Relaxed structures from a DFT study of these cases:
- bis(ethylcyclopentadienyl)ruthenium adsorbed on a full inhibitor layer of butylamine (bound by BuNH2 → C4H11N*; 1.7 per nm²) on amorphous Si3N4 with 4.3 NH2 and 4.3 NH per nm²
- the reaction N-H* + Ru(EtCp)2 → N-Ru(EtCp)* + EtCpH (Ru(EtCp)2 = bis(ethylcyclopentadienyl)ruthenium) at a full inhibitor layer of butylamine (bound by BuNH2 → C4H11N*; 1.7 per nm²) on amorphous Si3N4 with 4.3 NH2 and 4.3 NH per nm²
- the reaction [C4H10N]H* + Ru(EtCp)2 → [C4H10N]Ru(EtCp)* + EtCpH (Ru(EtCp)2 = bis(ethylcyclopentadienyl)ruthenium) at a full inhibitor layer of butylamine (bound by BuNH2 → C4H11N*; 1.7 per nm²) on amorphous Si3N4 with 4.3 NH2 and 4.3 NH per nm²
- bis(ethylcyclopentadienyl)ruthenium adsorbed on a full inhibitor layer of butylamine (bound by BuNH2 → C4H11N*; 1.7 per nm²), less one molecule per cell, on amorphous Si3N4 with 4.3 NH2 and 4.3 NH per nm²
- the reaction N-H* + Ru(EtCp)2 → N-Ru(EtCp)* + EtCpH (Ru(EtCp)2 = bis(ethylcyclopentadienyl)ruthenium) at a full inhibitor layer of butylamine (bound by BuNH2 → C4H11N*; 1.7 per nm²), less one molecule per cell, on amorphous Si3N4 with 4.3 NH2 and 4.3 NH per nm²
- the reaction [C4H10N]H* + Ru(EtCp)2 → [C4H10N]Ru(EtCp)* + EtCpH (Ru(EtCp)2 = bis(ethylcyclopentadienyl)ruthenium) at a full inhibitor layer of butylamine (bound by BuNH2 → C4H11N*; 1.7 per nm²), less one molecule per cell, on amorphous Si3N4 with 4.3 NH2 and 4.3 NH per nm²

They can include metastable forms and reference structures, such as a clean host or a free molecule. Learned potentials proposed many of the starting structures, and made any amorphous part.

A slab (C22H68N48RuSi31), relaxed in r2SCAN+rVV10 with the first 39 atoms held:
170
Lattice="10.7284 0 0 0.5929 10.8538 0 0 0 30" pbc="T T F"
H 2.188 4.547 6
H 5.754 2.33 6.18
H 10.494 4.261 6.169
H 3.997 7.335 6.398
H 6.981 8.052 6.417
H 3.483 2.948 6.589
H 6.258 10.457 6.727
H 5.228 4.859 6.786
Si 1.007 4.577 6.898
H 1.956 8.568 7.009
H 10.335 1.802 7.178
N 3.734 6.919 7.282
Si 5.192 1.868 7.478
N 3.711 2.662 7.536
N 8.811 6.255 7.483
H 2.967 10.382 7.474
N 5.474 0.144 7.553
H 8.732 0.884 7.606
H 11.187 8.916 7.608
N 0.959 6.191 7.706
Si 7.428 7.49 7.714
N 8.138 0.096 7.828
Si 4.791 5.75 7.882
Si 2.231 7.385 7.867
N 10.335 8.554 8.019
N 1.193 3.546 8.275
Si 10.277 6.88 8.401
N 3.258 10.443 8.433
Si 10.619 2.415 8.501
N 6.178 6.616 8.522
Si 6.697 0.455 8.707
N 6.376 2.136 8.839
Si 2.889 3.427 8.774
Si 9.291 9.658 8.783
Si 8.696 4.95 8.914
N 7.897 8.588 8.904
N 9.094 3.269 8.985
N 3.942 4.813 9.137
N 2.371 7.853 9.543
Si 2.184 0.782 9.61
N 0.469 1.076 9.584
Si 3.49 9.257 9.63
Si 7.555 2.979 9.773
N 9.803 5.959 9.777
N 7.283 4.703 9.938
N 3.053 2.23 10.005
N 5.018 8.674 10.039
Si 6.71 8.975 10.097
Si 6.462 6.214 10.212
N 7.028 10.66 10.278
N 9.598 10.378 10.439
Si 3.938 5.058 10.85
N 3.254 10.521 10.822
Si 10.54 0.059 11.007
Si 1.936 7.059 11.125
N 8.106 2.127 11.174
N 5.05 6.257 11.228
N 7.084 7.623 11.151
Si 7.713 0.377 11.313
N 2.314 5.311 11.301
Si 10.016 5.663 11.424
Si 4.702 7.911 11.613
Si 3.612 2.38 11.658
N 10.54 4.026 11.704
H 5.564 3.668 11.764
N 4.558 3.76 11.75
N 11.077 6.953 11.826
N 0.919 9.526 11.894
Si 9.525 2.645 12.141
N 3.044 7.93 12.16
N 10.531 1.245 12.297
Si 1.421 4.183 12.342
Si 4.132 10.595 12.283
N 4.515 1.123 12.395
N 8.651 5.812 12.438
N 2.179 2.642 12.587
H 6.139 9.533 12.628
Si 7.84 7.283 12.658
Si 10.602 8.402 12.67
N 5.161 9.235 12.677
N 7.225 0.18 12.91
H 8.412 5.01 13.01
N 8.96 8.482 13.052
Si 2.158 9.123 13.211
H 8.588 9.435 13.228
Si 1.245 1.323 13.295
Si 5.941 1.096 13.395
N 2.843 10.732 13.448
N 8.969 3.088 13.742
H 5.359 3.276 13.923
H 6.02 6.41 13.874
N 1.249 4.772 13.978
H 0.969 5.746 14.027
N 6.725 7.13 13.988
N 6.101 2.624 14.147
H 7.007 3.084 14.057
N 0.82 8.55 14.106
H 9.671 3.64 14.229
H 8.797 2.258 14.304
H 3.562 6.502 14.306
H 4.347 8.684 14.406
H 2.107 4.661 14.507
H 5.891 9.95 14.559
N 3.417 8.495 14.797
N 5.296 0.066 14.891
N 0.822 1.706 14.931
H 7.208 6.97 14.865
H 0.776 7.974 14.929
H 4.309 0.306 15.017
H 0.727 2.701 15.108
C 3.332 7.091 15.199
H 9.151 5.806 15.356
H 8.04 0.291 15.472
H 2.294 6.873 15.456
H 8.036 9.513 15.532
H 1.498 1.332 15.584
H 4.436 4.659 15.648
H 3.241 9.12 15.579
C 8.034 10.462 16.082
C 6.02 0.13 16.196
H 5.254 6.963 16.162
H 0.869 5.469 16.39
C 9.448 6.064 16.363
C 4.216 6.674 16.36
H 6.002 1.17 16.524
C 4.126 5.166 16.569
H 3.077 4.889 16.732
H 10.7 10.623 16.721
H 10.075 2.149 16.782
H 7.489 2.868 16.806
H 10.247 8.926 16.761
C 10.758 5.903 16.91
H 6.049 10.383 16.919
H 7.575 6.873 17.299
H 3.907 7.196 17.275
C 10.155 9.871 17.298
C 8.622 6.621 17.387
C 8.689 10.263 17.443
C 9.548 2.559 17.631
C 8.166 2.926 17.647
H 1.771 3.111 17.594
H 6.025 4.936 17.57
H 1.509 1.371 17.737
C 4.976 4.671 17.723
H 4.919 3.585 17.822
H 8.013 0.328 18.032
H 8.15 9.485 17.996
Ru 9.365 4.686 18.053
C 1.764 2.274 18.296
C 10.757 6.364 18.266
H 10.636 9.758 18.273
C 9.426 6.805 18.556
H 2.771 2.151 18.697
H 4.655 5.114 18.671
C 10.099 2.812 18.93
H 1.909 5.622 18.897
H 1.774 7.369 18.925
C 7.853 3.4 18.96
C 1.23 6.442 19.154
H 6.894 3.75 19.304
C 0.756 2.509 19.412
H 9.085 7.221 19.492
C 9.044 3.338 19.742
H 0.715 1.617 20.049
H 1.094 3.325 20.058
C 0.908 6.407 20.642
H 9.135 3.624 20.779
H 0.333 5.512 20.889
H 11.043 7.274 20.938
H 1.82 6.411 21.241

A slab (C22H68N48RuSi31), relaxed in r2SCAN+rVV10 with the first 39 atoms held:
170
Lattice="10.7284 0 0 0.5929 10.8538 0 0 0 30" pbc="T T F"
H 2.188 4.547 6
H 5.754 2.33 6.18
H 10.494 4.261 6.169
H 3.997 7.335 6.398
H 6.981 8.052 6.418
H 3.483 2.948 6.589
H 6.258 10.457 6.727
H 5.228 4.859 6.786
Si 1.007 4.577 6.898
H 1.956 8.568 7.009
H 10.335 1.802 7.178
N 3.734 6.919 7.282
Si 5.192 1.868 7.478
N 3.711 2.662 7.536
N 8.811 6.255 7.483
H 2.967 10.382 7.474
N 5.474 0.144 7.553
H 8.732 0.884 7.606
H 11.187 8.916 7.608
N 0.959 6.191 7.706
Si 7.428 7.49 7.714
N 8.138 0.096 7.828
Si 4.791 5.75 7.882
Si 2.231 7.385 7.867
N 10.335 8.554 8.019
N 1.193 3.546 8.275
Si 10.277 6.88 8.401
N 3.258 10.443 8.433
Si 10.619 2.415 8.501
N 6.178 6.616 8.522
Si 6.697 0.455 8.707
N 6.376 2.136 8.839
Si 2.889 3.427 8.774
Si 9.291 9.658 8.783
Si 8.696 4.95 8.914
N 7.897 8.588 8.904
N 9.094 3.269 8.985
N 3.942 4.813 9.137
N 2.371 7.853 9.543
Si 2.18 0.78 9.608
N 0.465 1.071 9.581
Si 3.492 9.254 9.628
Si 7.554 2.979 9.768
N 9.81 5.953 9.78
N 7.282 4.702 9.934
N 3.036 2.234 10.01
N 5.021 8.677 10.044
Si 6.714 8.973 10.1
Si 6.465 6.214 10.213
N 7.033 10.659 10.28
N 9.601 10.366 10.441
Si 3.938 5.066 10.849
N 3.248 10.516 10.816
Si 10.542 0.053 11.002
Si 1.94 7.063 11.13
N 8.115 2.119 11.157
N 5.055 6.26 11.229
N 7.093 7.622 11.154
Si 7.722 0.375 11.308
N 2.317 5.322 11.308
Si 10.028 5.657 11.43
Si 4.707 7.911 11.62
Si 3.605 2.388 11.657
N 4.554 3.762 11.733
N 10.566 4.025 11.733
H 5.558 3.68 11.794
N 11.081 6.958 11.832
N 0.92 9.532 11.904
Si 9.533 2.649 12.118
N 3.048 7.937 12.165
N 10.531 1.239 12.293
Si 4.135 10.596 12.268
N 4.516 1.122 12.361
Si 1.453 4.219 12.396
N 8.648 5.801 12.426
N 2.193 2.651 12.625
H 6.143 9.533 12.648
Si 7.844 7.272 12.663
Si 10.608 8.402 12.676
N 5.164 9.242 12.68
N 7.233 0.194 12.914
H 8.466 5.013 13.038
N 8.964 8.474 13.07
Si 2.168 9.132 13.213
H 8.586 9.423 13.238
Si 1.246 1.339 13.273
Si 5.935 1.119 13.352
N 2.85 10.751 13.433
N 8.901 3.048 13.697
H 5.298 3.283 13.918
H 6.01 6.419 13.91
H 6.963 3.16 13.966
N 1.451 4.901 13.985
N 6.724 7.135 13.987
H 8.568 2.188 14.129
N 6.082 2.66 14.063
H 0.983 5.793 14.075
N 0.824 8.572 14.123
H 9.654 3.39 14.287
H 4.343 8.716 14.367
H 3.574 6.515 14.546
H 5.932 10.004 14.649
H 1.11 4.268 14.701
N 3.418 8.566 14.791
N 5.288 0.142 14.897
N 0.73 1.831 14.863
H 7.169 7.066 14.893
H 0.856 7.899 14.87
H 4.289 0.352 14.978
H 10.733 1.241 15.254
H 8.33 5.3 15.342
H 8.47 10.712 15.297
H 3.932 4.439 15.385
C 3.341 7.214 15.351
H 1.482 1.893 15.54
H 3.268 9.268 15.511
H 2.309 7.001 15.634
C 9.148 5.362 16.042
H 9.686 7.532 16.024
H 5.555 4.604 16.085
C 5.997 0.382 16.188
C 7.926 10.515 16.227
H 6.132 1.463 16.27
C 4.493 4.492 16.323
H 5.275 7.138 16.294
H 7.759 9.43 16.257
C 9.871 6.538 16.405
C 4.222 7.009 16.572
H 10.613 10.142 16.614
H 9.405 3.231 16.674
C 9.723 4.261 16.742
H 4.378 3.527 16.825
H 5.355 0.043 17.008
C 3.997 5.635 17.197
H 8.406 1.158 17.326
C 10.89 6.155 17.337
H 3.988 7.79 17.309
C 8.171 0.091 17.425
H 2.924 5.516 17.372
C 10.806 4.736 17.546
C 10.049 10.134 17.552
H 1.837 3.573 17.74
H 0.871 6.824 17.803
H 9.824 9.09 17.784
H 4.476 5.596 18.178
Ru 8.948 5.681 18.192
H 6.378 7.083 18.242
H 10.69 10.523 18.345
H 8.176 10.851 18.347
C 0.978 3.86 18.36
H 0.439 2.932 18.579
H 6.374 4.399 18.586
C 7.05 6.52 18.869
C 7.044 5.103 19.058
H 2.032 5.405 19.471
H 8.239 2.66 19.696
C 1.478 4.483 19.657
C 8.105 7.063 19.663
H 8.365 8.107 19.745
C 8.096 4.76 19.968
H 2.144 3.799 20.186
H 0.639 4.728 20.309
C 8.742 5.982 20.344
C 8.387 3.392 20.495
H 9.441 3.33 20.783
H 9.568 6.068 21.034
H 6.447 3.069 21.411
C 7.501 3.038 21.691
H 7.726 2.038 22.065
H 7.647 3.748 22.507

A slab (C22H68N48RuSi31), relaxed in r2SCAN+rVV10 with the first 39 atoms held:
170
Lattice="10.7284 0 0 0.5929 10.8538 0 0 0 30" pbc="T T F"
H 2.188 4.547 6
H 5.754 2.33 6.18
H 10.494 4.261 6.169
H 3.997 7.335 6.398
H 6.981 8.052 6.417
H 3.483 2.948 6.589
H 6.258 10.457 6.727
H 5.228 4.859 6.786
Si 1.007 4.577 6.898
H 1.956 8.568 7.009
H 10.335 1.802 7.178
N 3.734 6.919 7.282
Si 5.192 1.868 7.478
N 3.711 2.662 7.536
N 8.811 6.255 7.483
H 2.967 10.382 7.474
N 5.474 0.144 7.553
H 8.732 0.884 7.606
H 11.187 8.916 7.608
N 0.959 6.191 7.706
Si 7.428 7.49 7.714
N 8.138 0.096 7.828
Si 4.791 5.75 7.882
Si 2.231 7.385 7.867
N 10.335 8.554 8.019
N 1.193 3.546 8.275
Si 10.277 6.88 8.401
N 3.258 10.443 8.433
Si 10.619 2.415 8.501
N 6.178 6.616 8.522
Si 6.697 0.455 8.707
N 6.376 2.136 8.839
Si 2.889 3.427 8.774
Si 9.291 9.658 8.783
Si 8.696 4.95 8.914
N 7.897 8.588 8.904
N 9.094 3.269 8.985
N 3.942 4.813 9.137
N 2.371 7.853 9.543
Si 2.181 0.781 9.61
N 0.467 1.074 9.583
Si 3.489 9.256 9.628
Si 7.556 2.977 9.774
N 9.804 5.958 9.777
N 7.283 4.703 9.94
N 3.047 2.23 10.006
N 5.017 8.677 10.041
Si 6.71 8.975 10.097
Si 6.461 6.215 10.211
N 7.031 10.659 10.276
N 9.602 10.372 10.439
Si 3.936 5.061 10.848
N 3.243 10.516 10.821
Si 10.543 0.054 11.012
Si 1.936 7.062 11.129
N 8.113 2.122 11.172
N 5.048 6.259 11.226
N 7.084 7.624 11.152
Si 7.719 0.372 11.31
N 2.314 5.315 11.299
Si 10.019 5.663 11.424
Si 4.7 7.912 11.615
Si 3.608 2.383 11.657
N 4.554 3.762 11.746
N 10.549 4.029 11.71
H 5.56 3.668 11.764
N 11.077 6.953 11.828
N 0.914 9.524 11.909
Si 9.534 2.645 12.138
N 3.043 7.927 12.173
N 10.538 1.246 12.297
Si 4.126 10.595 12.279
N 4.51 1.12 12.381
Si 1.427 4.197 12.353
N 8.658 5.811 12.442
N 2.182 2.653 12.597
H 6.136 9.537 12.63
Si 7.834 7.276 12.659
Si 10.599 8.396 12.682
N 5.159 9.237 12.68
N 7.224 0.168 12.903
H 8.398 5.002 12.992
N 8.955 8.471 13.065
Si 2.155 9.121 13.223
H 8.583 9.424 13.24
Si 1.248 1.332 13.299
Si 5.943 1.097 13.371
N 2.839 10.739 13.446
N 8.971 3.084 13.734
H 5.961 6.417 13.78
H 7.035 3.09 13.944
H 5.377 3.288 13.903
N 1.27 4.808 13.985
H 1.016 5.79 14.029
N 6.698 7.088 13.97
N 6.13 2.635 14.078
N 0.822 8.534 14.116
H 9.638 3.668 14.23
H 8.806 2.258 14.301
H 4.339 8.72 14.379
H 2.117 4.676 14.524
H 3.587 6.531 14.626
H 5.886 9.976 14.571
H 7.162 6.8 14.824
N 3.419 8.575 14.815
N 5.287 0.099 14.882
N 0.826 1.719 14.936
H 0.788 7.954 14.937
H 4.298 0.34 14.991
H 0.741 2.715 15.113
H 9.321 6.147 15.202
C 3.373 7.244 15.425
H 8.016 0.328 15.473
H 4.071 4.512 15.454
H 3.272 9.297 15.516
H 1.49 1.336 15.595
H 8.021 9.548 15.6
H 2.353 7.048 15.767
H 5.717 4.727 16.044
C 8.01 10.521 16.107
C 5.995 0.19 16.193
H 7.338 3.07 16.181
H 5.353 7.264 16.246
C 9.483 6.286 16.263
C 4.68 4.585 16.358
H 5.979 1.236 16.5
H 0.832 5.512 16.529
H 9.869 2.254 16.58
C 4.33 7.091 16.598
H 10.661 10.755 16.756
H 4.621 3.617 16.859
H 10.256 9.051 16.91
H 6.015 10.459 16.922
C 10.685 5.969 16.968
H 7.566 7.195 16.998
C 7.872 3.102 17.119
C 8.562 6.833 17.208
C 9.218 2.676 17.333
C 4.228 5.722 17.265
H 4.11 7.875 17.333
C 10.129 10.03 17.377
C 8.653 10.393 17.483
H 3.194 5.557 17.589
H 1.133 1.531 17.777
Ru 9.059 4.794 17.806
H 1.408 3.271 17.868
H 7.947 0.482 18.027
H 8.122 9.63 18.064
H 4.837 5.725 18.175
C 10.517 6.315 18.348
C 7.353 3.557 18.37
H 10.602 10 18.362
C 1.281 2.364 18.465
H 6.359 3.938 18.547
C 9.198 6.854 18.487
H 2.117 7.731 18.527
C 9.542 2.867 18.715
H 2.202 2.184 19.022
H 1.477 5.367 19.218
C 8.382 3.416 19.35
C 10.817 2.496 19.405
C 0.83 6.228 19.415
H 8.769 7.229 19.404
C 1.673 7.501 19.498
H 1.058 8.355 19.787
H 10.669 1.543 19.928
H 0.299 3.238 20.181
H 2.48 7.397 20.227
H 8.302 3.668 20.397
H 0.348 6.039 20.379

A slab (C8H50N48Si31), relaxed in r2SCAN+rVV10 with the first 39 atoms held:
137
Lattice="10.7284 0 0 0.5929 10.8538 0 0 0 27.5" pbc="T T F"
H 2.188 4.547 6
H 5.754 2.33 6.18
H 10.494 4.261 6.169
H 3.997 7.335 6.398
H 6.981 8.052 6.417
H 3.483 2.948 6.589
H 6.258 10.457 6.727
H 5.228 4.859 6.786
Si 1.007 4.577 6.898
H 1.956 8.568 7.009
H 10.335 1.802 7.178
N 3.734 6.919 7.282
Si 5.192 1.868 7.478
N 3.711 2.662 7.536
N 8.811 6.255 7.483
H 2.967 10.382 7.474
N 5.474 0.144 7.553
H 8.732 0.884 7.605
H 11.187 8.916 7.608
N 0.959 6.191 7.706
Si 7.428 7.49 7.714
N 8.138 0.096 7.828
Si 4.791 5.75 7.882
Si 2.231 7.385 7.867
N 10.335 8.554 8.019
N 1.193 3.546 8.275
Si 10.277 6.88 8.401
N 3.258 10.443 8.433
Si 10.619 2.415 8.501
N 6.178 6.616 8.522
Si 6.697 0.455 8.707
N 6.376 2.136 8.839
Si 2.889 3.427 8.774
Si 9.291 9.658 8.783
Si 8.696 4.95 8.914
N 7.897 8.588 8.904
N 9.094 3.269 8.985
N 3.942 4.813 9.137
N 2.371 7.853 9.543
Si 2.181 0.78 9.611
N 0.467 1.072 9.581
Si 3.491 9.257 9.631
Si 7.557 2.978 9.773
N 9.804 5.96 9.775
N 7.281 4.702 9.935
N 3.041 2.233 10.009
N 5.019 8.678 10.045
Si 6.712 8.976 10.099
Si 6.461 6.214 10.212
N 7.033 10.66 10.276
N 9.604 10.37 10.438
Si 3.936 5.062 10.849
N 3.247 10.518 10.824
Si 10.545 0.055 11.008
Si 1.939 7.06 11.129
N 8.116 2.122 11.17
N 5.049 6.259 11.226
N 7.083 7.625 11.155
Si 7.723 0.371 11.306
N 2.315 5.313 11.308
Si 10.021 5.66 11.42
Si 4.709 7.913 11.62
Si 3.599 2.386 11.66
N 4.55 3.762 11.746
N 10.551 4.027 11.698
H 5.555 3.66 11.751
N 11.079 6.951 11.827
N 0.916 9.524 11.905
Si 9.538 2.643 12.134
N 3.048 7.927 12.169
N 10.54 1.244 12.294
Si 4.131 10.595 12.284
N 4.509 1.126 12.379
Si 1.422 4.195 12.36
N 8.649 5.803 12.424
N 2.178 2.65 12.612
Si 7.839 7.271 12.66
Si 10.601 8.395 12.676
N 5.162 9.238 12.69
H 6.14 9.536 12.658
N 7.223 0.169 12.898
H 8.436 5.016 13.025
N 8.959 8.469 13.066
Si 2.16 9.119 13.214
H 8.581 9.42 13.234
Si 5.951 1.12 13.348
Si 1.244 1.323 13.309
N 2.843 10.733 13.45
N 9.006 3.092 13.74
H 5.421 3.334 13.841
H 6.012 6.372 13.837
N 6.153 2.664 14.031
H 7.074 3.096 13.963
N 1.232 4.797 13.991
H 0.972 5.776 14.037
N 6.718 7.086 13.983
N 0.826 8.54 14.113
H 9.701 3.685 14.186
H 8.874 2.275 14.33
H 4.347 8.694 14.386
H 2.054 4.655 14.565
H 3.643 6.498 14.573
H 5.888 10.035 14.649
H 7.202 6.878 14.849
N 3.426 8.534 14.815
N 5.313 0.173 14.903
N 0.795 1.669 14.945
H 0.816 7.934 14.914
H 4.336 0.443 15.036
H 0.645 2.646 15.162
H 8.575 10.838 15.206
H 4.102 4.424 15.418
C 3.374 7.183 15.381
H 3.273 9.235 15.535
H 1.423 1.27 15.628
H 2.341 6.952 15.656
H 7.859 9.423 15.93
H 5.696 4.64 16.123
C 8.026 10.496 16.088
C 6.096 0.357 16.161
H 6.23 1.433 16.287
H 5.302 7.185 16.328
C 4.64 4.497 16.366
H 10.754 10.33 16.367
C 4.258 7.005 16.607
H 4.55 3.527 16.859
H 6.094 10.829 16.998
C 4.116 5.624 17.245
H 10.055 8.922 17.158
C 10.203 10 17.249
H 3.988 7.772 17.343
C 8.861 10.716 17.341
H 8.432 0.938 17.475
H 3.06 5.449 17.486
H 10.814 10.184 18.136
H 4.651 5.617 18.198
H 8.311 10.374 18.226

A slab (C8H50N48Si31), relaxed in r2SCAN+rVV10 with the first 39 atoms held:
137
Lattice="10.7284 0 0 0.5929 10.8538 0 0 0 27.5" pbc="T T F"
H 2.188 4.547 6
H 5.754 2.33 6.18
H 10.494 4.261 6.169
H 3.997 7.335 6.398
H 6.981 8.052 6.417
H 3.483 2.948 6.589
H 6.258 10.457 6.727
H 5.228 4.859 6.786
Si 1.007 4.577 6.898
H 1.956 8.568 7.009
H 10.335 1.802 7.178
N 3.734 6.919 7.282
Si 5.192 1.868 7.478
N 3.711 2.662 7.536
N 8.811 6.255 7.483
H 2.967 10.382 7.474
N 5.474 0.144 7.553
H 8.732 0.884 7.605
H 11.187 8.916 7.608
N 0.959 6.191 7.706
Si 7.428 7.49 7.714
N 8.138 0.096 7.828
Si 4.791 5.75 7.882
Si 2.231 7.385 7.867
N 10.335 8.554 8.019
N 1.193 3.546 8.275
Si 10.277 6.88 8.401
N 3.258 10.443 8.433
Si 10.619 2.415 8.501
N 6.178 6.616 8.522
Si 6.697 0.455 8.707
N 6.376 2.136 8.839
Si 2.889 3.427 8.774
Si 9.291 9.658 8.783
Si 8.696 4.95 8.914
N 7.897 8.588 8.904
N 9.094 3.269 8.985
N 3.942 4.813 9.137
N 2.371 7.853 9.543
Si 2.181 0.78 9.611
N 0.467 1.072 9.581
Si 3.49 9.257 9.631
Si 7.557 2.978 9.772
N 9.804 5.959 9.775
N 7.281 4.702 9.936
N 3.041 2.232 10.008
N 5.019 8.678 10.043
Si 6.711 8.976 10.098
Si 6.461 6.214 10.212
N 7.032 10.66 10.277
N 9.602 10.372 10.439
Si 3.936 5.06 10.85
N 3.248 10.519 10.824
Si 10.543 0.056 11.009
Si 1.941 7.059 11.128
N 8.113 2.124 11.17
N 5.049 6.257 11.226
N 7.08 7.625 11.153
Si 7.72 0.374 11.309
N 2.317 5.312 11.312
Si 10.024 5.66 11.419
Si 4.71 7.913 11.617
Si 3.598 2.383 11.66
H 5.558 3.649 11.725
N 4.553 3.758 11.745
N 10.551 4.026 11.7
N 11.081 6.951 11.825
N 0.918 9.527 11.906
Si 9.534 2.645 12.135
N 3.049 7.93 12.165
N 10.537 1.246 12.294
Si 4.132 10.594 12.284
N 4.51 1.125 12.381
Si 1.422 4.19 12.362
N 8.656 5.807 12.424
N 2.178 2.645 12.612
Si 7.845 7.275 12.654
Si 10.605 8.396 12.674
N 5.164 9.237 12.688
H 6.142 9.536 12.653
N 7.222 0.179 12.903
H 8.428 5.017 13.015
N 8.963 8.475 13.056
Si 2.162 9.118 13.215
H 8.586 9.425 13.233
Si 1.241 1.318 13.31
Si 5.944 1.12 13.361
N 2.846 10.73 13.453
N 8.989 3.094 13.737
H 5.391 3.327 13.816
H 6.007 6.399 13.824
H 7.036 3.104 13.997
N 1.232 4.782 13.995
H 0.965 5.76 14.046
N 6.729 7.095 13.979
N 6.117 2.666 14.062
N 0.828 8.535 14.112
H 9.683 3.68 14.194
H 8.844 2.275 14.32
H 3.624 6.504 14.375
H 4.342 8.719 14.403
H 2.06 4.643 14.562
H 5.908 10.017 14.639
H 7.217 6.855 14.834
N 3.422 8.508 14.809
N 5.313 0.152 14.904
N 0.783 1.647 14.945
H 0.824 7.925 14.91
H 4.33 0.403 15.032
H 7.995 0.047 15.24
H 0.596 2.616 15.168
C 3.414 7.112 15.26
H 1.423 1.267 15.628
H 4.854 4.841 15.629
H 2.404 6.851 15.585
H 3.241 9.147 15.578
H 7.893 9.439 15.885
H 5.372 7.246 16.115
C 8.031 10.508 16.094
C 6.082 0.33 16.173
H 6.183 1.405 16.327
C 4.404 6.805 16.373
H 10.758 10.385 16.419
C 4.568 5.303 16.581
H 3.601 4.864 16.854
H 6.084 10.763 16.994
H 10.072 8.924 17.123
H 4.077 7.278 17.308
C 10.196 10 17.272
H 6.585 5.367 17.365
C 8.84 10.688 17.37
H 8.391 0.905 17.555
C 5.609 4.957 17.636
H 5.724 3.877 17.741
H 10.785 10.15 18.179
H 8.28 10.299 18.23
H 5.336 5.364 18.612

A slab (C8H50N48Si31), relaxed in r2SCAN+rVV10 with the first 39 atoms held:
137
Lattice="10.7284 0 0 0.5929 10.8538 0 0 0 27.5" pbc="T T F"
H 2.188 4.547 6
H 5.754 2.33 6.18
H 10.494 4.261 6.169
H 3.997 7.335 6.398
H 6.981 8.052 6.417
H 3.483 2.948 6.589
H 6.258 10.457 6.727
H 5.228 4.859 6.786
Si 1.007 4.577 6.898
H 1.956 8.568 7.009
H 10.335 1.802 7.178
N 3.734 6.919 7.282
Si 5.192 1.868 7.478
N 3.711 2.662 7.536
N 8.811 6.255 7.483
H 2.967 10.382 7.474
N 5.474 0.144 7.553
H 8.732 0.884 7.605
H 11.187 8.916 7.608
N 0.959 6.191 7.706
Si 7.428 7.49 7.714
N 8.138 0.096 7.828
Si 4.791 5.75 7.882
Si 2.231 7.385 7.867
N 10.335 8.554 8.019
N 1.193 3.546 8.275
Si 10.277 6.88 8.401
N 3.258 10.443 8.433
Si 10.619 2.415 8.501
N 6.178 6.616 8.522
Si 6.697 0.455 8.707
N 6.376 2.136 8.839
Si 2.889 3.427 8.774
Si 9.291 9.658 8.783
Si 8.696 4.95 8.914
N 7.897 8.588 8.904
N 9.094 3.269 8.985
N 3.942 4.813 9.137
N 2.371 7.853 9.543
Si 2.187 0.784 9.604
N 0.476 1.082 9.581
Si 3.482 9.255 9.632
Si 7.552 2.986 9.767
N 9.801 5.961 9.777
N 7.28 4.704 9.937
N 3.054 2.231 10.006
N 5.015 8.691 10.037
Si 6.708 8.971 10.098
Si 6.461 6.22 10.222
N 7.043 10.663 10.286
N 9.626 10.394 10.415
Si 3.925 5.062 10.849
N 3.243 10.526 10.822
Si 10.567 0.058 11.008
Si 1.924 7.069 11.138
Si 7.763 0.386 11.25
N 8.088 2.13 11.181
N 5.042 6.252 11.22
N 7.044 7.641 11.171
N 2.307 5.315 11.31
Si 10.006 5.689 11.435
Si 4.722 7.907 11.611
Si 3.594 2.389 11.66
H 5.553 3.65 11.687
N 10.533 4.041 11.709
N 4.55 3.762 11.754
N 11.072 6.971 11.837
N 0.91 9.53 11.905
Si 9.533 2.658 12.143
N 3.053 7.936 12.158
N 10.526 1.251 12.292
Si 4.119 10.59 12.283
N 4.515 1.121 12.384
Si 1.411 4.199 12.359
N 8.629 5.837 12.425
N 2.171 2.647 12.604
H 6.135 9.516 12.601
Si 7.883 7.36 12.679
Si 10.532 8.433 12.696
N 5.159 9.245 12.679
N 7.266 0.222 12.898
H 8.329 5.034 12.959
N 8.924 8.587 13.039
Si 2.138 9.113 13.196
H 8.183 10.125 13.247
Si 1.236 1.32 13.307
Si 5.911 1.119 13.387
N 2.84 10.73 13.452
N 8.984 3.072 13.753
H 5.448 3.336 13.835
H 6.058 6.398 13.824
H 7.086 3.029 14.045
N 1.236 4.786 13.996
H 0.965 5.763 14.04
N 6.721 7.151 13.984
N 6.14 2.638 14.085
N 0.816 8.55 14.114
H 9.611 3.749 14.18
H 8.972 2.253 14.354
H 4.355 8.684 14.398
H 2.076 4.66 14.546
H 3.652 6.478 14.506
H 5.996 9.928 14.59
N 3.432 8.507 14.812
N 5.359 0.06 14.877
N 0.774 1.673 14.937
H 7.205 6.949 14.852
H 0.819 7.916 14.895
H 4.361 0.251 15.004
H 0.63 2.657 15.136
H 8.093 0.281 15.348
C 3.393 7.138 15.337
H 3.256 9.187 15.545
H 1.407 1.287 15.623
H 2.363 6.902 15.612
H 8.092 9.532 15.67
C 8.107 10.553 16.071
C 6.1 0.239 16.166
H 5.35 7.004 16.209
H 6.091 1.306 16.39
C 4.311 6.899 16.531
H 10.807 10.536 16.572
H 4.18 5.859 16.852
H 6.136 10.562 16.944
H 10.179 8.951 16.99
C 10.22 9.993 17.316
H 1.927 8.252 17.446
C 8.815 10.574 17.419
H 4.353 8.85 17.462
C 4.051 7.827 17.719
H 8.272 0.751 17.788
C 2.602 7.831 18.195
H 8.229 10.01 18.154
H 10.739 10.032 18.276
H 2.258 6.816 18.411
H 4.709 7.53 18.541
H 2.486 8.424 19.103
